Relaxed structures from a DFT study of Se on S's site in WS2 (P63/mmc); 2H polytype, at the measured lattice

They can include metastable forms, forms that only their symmetry keeps from distorting, and reference structures, such as a clean host or a free molecule. Many lattices were held, and may come from another functional. Learned potentials proposed many of the starting structures, and made any amorphous part.

A supercell with the defect (79 S, 1 Se and 40 W atoms), relaxed in r2SCAN:
120
Lattice="6.306 -10.9223 0 3.153 0 12.323 -11.0355 -8.1917 0" pbc="T T T"
S -3.156 -18.204 1.517
S -4.732 -15.473 1.518
S -1.58 -15.473 1.516
S -6.305 -12.744 1.523
S -3.156 -12.742 1.517
S -0.003 -12.742 1.514
S 3.151 -12.742 1.514
S -7.885 -10.008 1.522
S -4.732 -10.012 1.518
S -1.579 -10.012 1.515
S 1.574 -10.011 1.515
S 4.727 -10.011 1.516
S -6.308 -7.282 1.517
S -3.155 -7.281 1.516
S -0.002 -7.281 1.516
S 3.151 -7.281 1.518
S -4.732 -4.551 1.514
S -1.579 -4.551 1.516
S 1.571 -4.552 1.522
S -0.002 -1.82 1.517
W -4.732 -17.293 3.084
W -1.578 -17.293 3.083
W -6.308 -14.564 3.086
W -3.155 -14.562 3.084
W -0.002 -14.563 3.081
W -7.884 -11.832 3.086
W -4.73 -11.831 3.086
W -1.578 -11.832 3.082
W 1.574 -11.832 3.081
W 4.727 -11.832 3.082
W -9.462 -9.1 3.086
W -6.306 -9.1 3.086
W -3.155 -9.101 3.083
W -0.002 -9.102 3.082
W 3.151 -9.102 3.083
W -4.731 -6.37 3.082
W -1.579 -6.371 3.083
W 1.574 -6.372 3.085
W -3.155 -3.64 3.081
W -0.004 -3.639 3.085
S -1.577 -15.472 4.649
S -0.001 -12.742 4.648
S 3.15 -12.742 4.648
S -1.578 -10.012 4.649
S 1.574 -10.012 4.648
S 4.727 -10.012 4.649
S -3.155 -7.281 4.649
S -0.003 -7.282 4.65
S -1.58 -4.551 4.649
S -4.732 -4.55 4.648
S -3.155 -18.202 4.651
S -4.73 -15.473 4.651
S -6.307 -12.742 4.653
S -3.153 -12.742 4.651
S -7.884 -10.011 4.652
S -4.73 -10.011 4.652
S -6.307 -7.279 4.65
S 3.151 -7.283 4.651
S 1.574 -4.551 4.651
S -0.004 -1.819 4.651
S -1.575 -17.295 7.666
S -3.151 -14.564 7.672
S 0.004 -14.563 7.666
S 3.157 -14.562 7.666
S -4.727 -11.833 7.707
S -1.572 -11.832 7.672
S 1.582 -11.832 7.667
S 4.734 -11.832 7.668
S -6.303 -9.102 7.672
S -3.149 -9.101 7.672
S 0.002 -9.103 7.669
S 3.156 -9.104 7.668
S 6.309 -9.101 7.67
S -4.726 -6.37 7.666
S -1.572 -6.37 7.667
S 1.578 -6.372 7.668
S 4.732 -6.373 7.673
S 0.002 -3.639 7.667
S 3.155 -3.641 7.673
S 1.581 -0.911 7.67
W -1.571 -15.476 9.233
W 1.581 -15.472 9.233
W -3.133 -12.752 9.246
W 0.009 -12.743 9.234
W 3.158 -12.743 9.234
W -4.726 -9.993 9.246
W -1.571 -10.011 9.239
W 1.58 -10.013 9.235
W 4.732 -10.013 9.236
W 7.885 -10.013 9.236
W -6.304 -7.278 9.233
W -3.148 -7.277 9.234
W 0.003 -7.281 9.235
W 3.153 -7.286 9.235
W 6.309 -7.284 9.239
W 1.574 -4.552 9.235
W 4.716 -4.561 9.247
W -1.574 -4.55 9.234
W 0.003 -1.82 9.235
W 3.154 -1.82 9.239
S -1.572 -17.293 10.801
S -3.141 -14.576 10.805
S 0.007 -14.564 10.8
S 3.157 -14.562 10.801
S -1.556 -11.832 10.805
S 1.584 -11.833 10.802
S 4.733 -11.833 10.802
S -6.31 -9.088 10.805
S -3.141 -9.088 10.805
S 0.006 -9.101 10.803
S 3.155 -9.105 10.802
S 6.309 -9.105 10.804
S -4.725 -6.368 10.8
S -1.572 -6.368 10.801
S 1.577 -6.373 10.802
S 4.725 -6.385 10.806
S 0 -3.64 10.802
S 3.141 -3.641 10.806
S 1.578 -0.909 10.803
Se -4.726 -11.832 10.967
